Relaxed structures: amorphous Fe79B14W7

A learned potential made each cell by melting and quenching, and DFT then relaxed it at 0 K.

A cell of the glass, with its volume free (14 B, 79 Fe and 7 W atoms), relaxed in r2SCAN:
100
Lattice="10.394 0 0 0 10.394 0 0 0 10.394" pbc="T T T"
Fe 8.207 4.926 0.017
Fe 4.33 10.381 0.141
Fe 2.604 1.597 0.235
Fe 1.595 3.894 0.206
Fe 9.753 2.503 0.277
Fe 0.137 5.985 0.269
W 6.638 9.01 0.339
Fe 3.609 5.443 0.417
Fe 6.194 6.466 0.568
Fe 5.21 2.075 0.683
Fe 4.219 8.027 0.819
Fe 0.326 0.451 0.871
Fe 7.598 0.993 1.376
Fe 5.854 4.278 1.407
Fe 2.115 7.334 1.527
W 10.296 8.555 1.468
Fe 3.625 3.503 1.939
Fe 8.339 6.561 1.89
Fe 9.96 4.208 2.041
Fe 2.429 10.005 2.047
Fe 1.832 5.068 2.236
B 3.652 1.405 2.284
B 9.358 1.896 2.283
Fe 5.356 10.194 2.266
W 1.267 2.219 2.356
Fe 7.749 3.264 2.423
Fe 4.253 6.138 2.562
Fe 6.076 7.849 2.616
Fe 8.085 9.256 2.609
Fe 0.099 6.565 3.037
Fe 10.146 0.168 3.208
Fe 5.595 2.095 3.234
B 1.478 8.397 3.157
Fe 6.681 5.592 3.267
Fe 3.752 8.516 3.387
B 3.098 4.852 3.762
Fe 7.887 1.079 3.98
Fe 8.794 4.98 4.017
Fe 5.056 4.271 4.127
Fe 9.715 2.662 4.207
W 2.841 2.647 4.3
Fe 7.903 7.492 4.329
Fe 4.167 0.507 4.374
Fe 2.205 6.798 4.443
Fe 0.886 4.541 4.477
Fe 10.268 8.485 4.497
Fe 6.164 9.539 4.455
Fe 1.851 9.885 4.546
B 0.983 1.387 4.57
B 8.41 9.51 4.744
W 5.067 6.867 4.937
Fe 7.143 3.408 5.047
B 6.146 1.281 5.166
Fe 9.964 6.32 5.537
Fe 9.889 0.387 5.67
Fe 3.287 4.886 5.744
B 8.647 2.096 5.924
Fe 4.716 2.596 5.888
Fe 7.501 5.921 6.105
W 3.624 8.926 6.055
Fe 9.278 4.092 6.314
Fe 7.634 0.228 6.385
Fe 2.606 1.16 6.37
Fe 0.608 2.504 6.408
Fe 6.53 8.409 6.438
B 2.768 3.227 6.722
Fe 9.048 8.313 6.666
Fe 5.195 0.331 6.787
Fe 1.202 7.43 6.787
Fe 5.413 4.733 6.966
Fe 1.248 4.932 6.95
Fe 1.105 9.729 7.019
Fe 3.446 6.714 7.133
B 5.524 6.82 7.142
Fe 6.674 2.351 7.22
B 9.479 10.106 7.778
Fe 8.878 1.716 7.988
Fe 7.682 4.369 8.042
Fe 9.673 6.173 8.15
B 2.533 8.527 8.088
Fe 7.624 9.232 8.345
Fe 3.182 0.192 8.398
Fe 3.249 4.617 8.437
Fe 4.384 2.27 8.47
Fe 7.136 6.696 8.494
W 4.95 8.685 8.546
Fe 1.902 2.727 8.55
Fe 9.987 3.717 8.702
Fe 0.576 0.837 8.892
Fe 0.073 8.547 8.898
B 1.109 5.054 8.971
Fe 6.27 0.697 9.063
Fe 4.777 6.388 9.072
Fe 2.116 6.816 9.322
Fe 5.672 4.252 9.432
Fe 7.42 2.601 9.883
Fe 8.869 10.314 9.96
Fe 2.147 9.234 10.091
B 3.693 3.388 10.152
Fe 8.655 7.599 10.168

A cell of the glass, with its volume free (14 B, 79 Fe and 7 W atoms), relaxed in r2SCAN:
100
Lattice="10.4066 0 0 0 10.4066 0 0 0 10.4066" pbc="T T T"
B 6.482 6.273 0.097
Fe 3.43 9.563 0.189
Fe 2.423 7.213 0.265
Fe 0.954 9.756 0.346
Fe 0.169 3.446 0.392
Fe 2.346 1.883 0.478
Fe 6.318 2.754 0.502
B 4.257 2.812 0.629
Fe 2.75 4.484 0.632
Fe 8.92 6.221 0.62
Fe 6.269 9.401 0.767
Fe 4.71 6.493 1.209
Fe 4.983 0.838 1.65
Fe 7.717 0.957 1.617
Fe 6.846 5.003 1.626
Fe 8.823 8.972 1.56
Fe 10.213 1.289 1.68
Fe 8.578 3.462 1.713
Fe 0.699 5.309 1.729
Fe 0.416 7.602 1.703
B 2.257 8.659 1.814
B 1.471 3.317 2.025
Fe 4.719 4.281 2.206
Fe 6.906 7.382 2.193
Fe 2.627 0.202 2.265
Fe 4.47 8.745 2.307
Fe 2.741 6.624 2.546
Fe 3.448 2.414 2.64
Fe 6.33 2.476 3.029
Fe 8.978 6.099 2.957
Fe 0.626 9.624 3.093
Fe 6.739 9.749 3.113
B 8.921 10.384 3.187
Fe 10.145 4.034 3.496
Fe 1.113 2.048 3.631
Fe 4.895 6.335 3.644
W 2.469 4.507 3.71
Fe 8.602 1.952 3.764
Fe 9.15 8.413 3.889
Fe 2.798 8.586 3.95
W 7.079 4.744 4.071
Fe 0.81 6.686 4.092
Fe 4.734 0.694 4.252
Fe 2.335 0.47 4.688
B 3.171 2.46 4.745
Fe 4.824 3.691 4.655
Fe 7.167 7.302 4.704
Fe 5.147 8.526 4.908
Fe 10.127 0.319 5.137
B 10.29 2.477 5.179
Fe 7.645 10.218 5.195
Fe 9.273 6.179 5.408
Fe 8.862 3.787 5.518
Fe 0.912 4.465 5.617
Fe 1.063 8.744 5.607
W 6.605 2.219 5.692
B 8.725 1.73 5.878
Fe 2.772 6.747 5.878
Fe 5.176 6.013 6.007
Fe 1.755 2.188 6.232
Fe 9.156 8.526 6.287
Fe 3.297 9.637 6.33
Fe 3.262 4.255 6.41
B 1.307 0.19 6.575
Fe 4.172 1.955 6.6
Fe 5.567 10.36 6.645
Fe 7.427 5.327 6.681
Fe 6.926 8.16 6.899
Fe 0.589 6.941 7.064
Fe 10.203 1.822 7.307
Fe 4.569 7.938 7.322
B 1.644 5.226 7.408
Fe 8.143 0.372 7.516
Fe 5.534 4.057 7.488
Fe 9.878 4.704 7.455
Fe 8.105 3.016 7.551
Fe 0.039 9.721 8.005
Fe 8.802 6.738 8.123
B 8.479 8.835 8.314
Fe 6.247 1.968 8.414
Fe 6.092 6.348 8.409
B 4.143 9.675 8.443
W 2.339 0.679 8.476
Fe 1.531 3.398 8.454
Fe 3.409 5.749 8.538
W 2.233 8.325 8.454
Fe 6.309 9.606 8.774
Fe 3.822 3.059 8.925
B 9.822 3.282 8.879
W 7.843 4.609 9.452
W 0.668 5.696 9.468
Fe 0.21 1.366 9.573
Fe 4.636 0.96 9.697
Fe 4.769 7.798 9.701
Fe 10.116 8.022 9.683
Fe 8.405 2.121 9.897
Fe 7.554 7.835 9.889
Fe 5.188 4.638 10.031
Fe 8.662 10.157 9.951
B 6.719 0.801 10.172

A cell of the glass, with its volume free (14 B, 79 Fe and 7 W atoms), relaxed in r2SCAN:
100
Lattice="10.4322 0 0 0 10.4322 0 0 0 10.4322" pbc="T T T"
Fe 6.97 10.166 0.232
Fe 2.6 2.467 0.459
Fe 0.003 4.061 0.462
Fe 7.313 4.23 0.543
Fe 2.805 5.093 0.742
Fe 9.054 7.778 0.702
B 5.149 7.695 0.929
Fe 8.308 2.05 1.027
W 2.139 10.224 1.023
Fe 5.804 1.805 1.213
Fe 3.095 7.579 1.179
Fe 9.483 10.215 1.192
Fe 5.203 5.522 1.398
B 3.87 1.127 1.617
Fe 0.411 1.821 1.646
Fe 0.728 8.231 1.64
Fe 4.876 9.696 1.693
Fe 9.878 6.005 2.028
B 1.485 6.211 1.997
Fe 7.034 8.253 2.056
Fe 4.165 3.391 2.229
Fe 1.602 3.839 2.343
Fe 7.285 0.315 2.612
Fe 7.45 5.755 2.599
Fe 6.798 3.136 2.879
Fe 9.359 3.859 2.903
Fe 2.472 1.448 3.047
Fe 3.116 5.792 3.189
W 5.007 7.505 3.175
Fe 2.742 9.115 3.228
Fe 9.22 1.604 3.336
Fe 9.082 8.282 3.331
Fe 0.408 10.196 3.301
W 4.986 1.081 3.665
Fe 1.069 7.375 3.911
Fe 5.316 4.926 3.966
Fe 0.846 4.93 4.256
Fe 0.884 2.424 4.369
Fe 3.153 3.638 4.437
Fe 6.751 9.221 4.442
B 8.751 10.17 4.365
Fe 9.185 6.05 4.465
B 3.135 7.561 4.501
Fe 7.429 1.428 4.763
Fe 6.963 6.69 4.839
Fe 7.563 4.162 4.866
Fe 4.271 9.272 5.07
Fe 1.826 10.424 5.266
Fe 5.494 3.039 5.498
Fe 10.221 8.892 5.541
Fe 4.761 6.714 5.569
Fe 9.922 0.975 5.663
Fe 3.366 1.68 5.716
Fe 2.623 5.889 5.655
Fe 9.729 3.639 5.811
Fe 5.675 0.654 6.062
B 6.103 5.154 6.079
Fe 0.207 6.222 6.333
Fe 2.101 8.201 6.285
Fe 8.315 7.736 6.366
W 1.777 3.762 6.618
Fe 8.064 10.185 6.554
Fe 5.992 8.76 6.793
Fe 8.308 5.285 6.86
Fe 7.661 2.145 7.081
Fe 4.263 4.999 7.392
Fe 0.879 10.104 7.549
W 3.704 10.117 7.453
Fe 3.982 7.566 7.569
B 9.482 8.953 7.64
Fe 10.257 2.08 7.724
B 0.528 7.958 7.689
Fe 6.464 4.053 7.817
Fe 6.376 6.618 7.752
W 4.658 2.305 7.867
Fe 1.963 6.284 8.049
Fe 2.24 1.815 8.091
Fe 6.242 0.227 8.319
Fe 0.112 4.781 8.425
Fe 9.26 6.89 8.558
Fe 7.678 8.747 8.676
Fe 8.735 0.6 9.032
Fe 8.708 3.454 9.046
B 7.729 5.319 9.002
Fe 2.505 4.136 9.058
B 2.543 0.085 9.225
Fe 2.245 8.454 9.265
B 0.89 2.841 9.403
B 5.921 5.213 9.434
Fe 6.711 2.168 9.523
Fe 5.101 8.73 9.466
Fe 10.328 8.984 9.561
Fe 4.14 6.388 9.667
Fe 0.755 0.775 9.775
Fe 4.4 0.771 9.967
Fe 4.742 3.697 10.046
B 9.845 2.132 10.103
B 9.027 5.648 10.263
Fe 0.834 6.426 10.277
W 6.942 6.936 10.319

A cell of the glass, with its volume free (14 B, 79 Fe and 7 W atoms), relaxed in r2SCAN:
100
Lattice="10.4035 0 0 0 10.4035 0 0 0 10.4035" pbc="T T T"
Fe 3.582 4.215 0.068
B 1.952 2.525 0.337
Fe 6.86 7.327 0.398
B 0.738 6.467 0.486
Fe 4.224 0.172 0.557
Fe 10.149 2.732 0.596
Fe 1.709 0.453 0.786
Fe 6.641 10.219 0.922
Fe 9.561 0.44 1.332
B 4.584 5.799 1.287
Fe 1.491 4.392 1.368
Fe 8.159 5.271 1.371
Fe 2.598 6.623 1.372
Fe 4.834 8.14 1.403
Fe 0.656 8.423 1.384
Fe 3.696 2.28 1.584
B 5.819 1.634 1.843
Fe 5.781 3.921 1.76
W 7.916 2.422 1.902
W 8.409 8.443 1.993
Fe 10.086 6.296 2.187
Fe 2.812 9.014 2.204
Fe 1.379 2.208 2.538
Fe 6.239 6.132 2.504
B 2.894 0.644 2.561
Fe 4.879 0.122 2.841
Fe 3.582 4.387 2.822
Fe 10.001 4.032 2.943
Fe 7.398 0.374 3.127
B 9.391 10.005 3.186
Fe 0.985 10.266 3.226
Fe 4.032 6.744 3.323
Fe 1.582 5.986 3.53
Fe 6.305 8.371 3.518
B 4.283 8.743 3.641
Fe 5.684 2.349 3.814
B 5.494 4.404 3.784
W 7.724 4.238 3.856
Fe 8.192 6.85 3.927
Fe 10.323 8.063 3.951
Fe 9.713 1.648 4.13
Fe 3.39 2.063 4.193
Fe 2.216 8.095 4.41
Fe 3.135 10.229 4.58
B 1.401 1.371 4.71
W 1.466 3.675 4.743
Fe 5.73 6.074 4.891
Fe 10.103 5.649 4.958
W 8.492 9.543 5.127
Fe 5.687 10.175 5.071
Fe 7.483 1.58 5.349
Fe 4.161 4.045 5.327
Fe 4.387 8.06 5.581
Fe 2.768 5.933 5.71
Fe 0.675 10.031 5.66
B 9.179 7.427 5.8
Fe 6.9 7.833 5.937
Fe 9.006 3.482 6.04
Fe 6.381 3.763 5.979
Fe 7.833 5.745 6.027
B 2.563 9.132 6.284
Fe 2.584 1.017 6.541
Fe 5.047 1.708 6.496
Fe 0.967 7.474 6.484
Fe 0.613 2.222 6.611
Fe 0.722 4.783 7.067
Fe 9.276 0.752 7.191
Fe 2.897 3.342 7.156
Fe 5.236 6.011 7.286
W 6.95 10.009 7.307
B 5.447 8.207 7.379
Fe 4.192 9.976 7.435
Fe 9.409 8.662 7.582
Fe 7.272 2.255 7.769
Fe 9.394 6.23 7.762
Fe 3.312 7.795 7.757
Fe 7.421 4.695 8.007
Fe 1.508 9.731 7.973
Fe 2.888 5.486 8.087
Fe 5.13 3.56 8.243
Fe 7.15 7.271 8.343
Fe 9.528 3.135 8.402
Fe 5.708 0.745 8.972
Fe 1.107 7.285 8.997
W 3.28 1.624 9.07
Fe 1.454 3.681 9.109
Fe 0.629 1.359 9.198
Fe 5.354 8.791 9.389
Fe 7.928 9.308 9.571
Fe 8.321 1.245 9.73
B 8.005 5.785 9.683
Fe 10.286 9.559 9.728
Fe 4.037 6.716 9.846
Fe 10.016 4.981 10.028
Fe 5.926 5.231 9.991
B 1.939 5.567 9.976
Fe 2.732 8.89 10.021
Fe 7.783 3.61 10.078
Fe 9.307 7.33 10.152
Fe 5.708 2.439 10.38
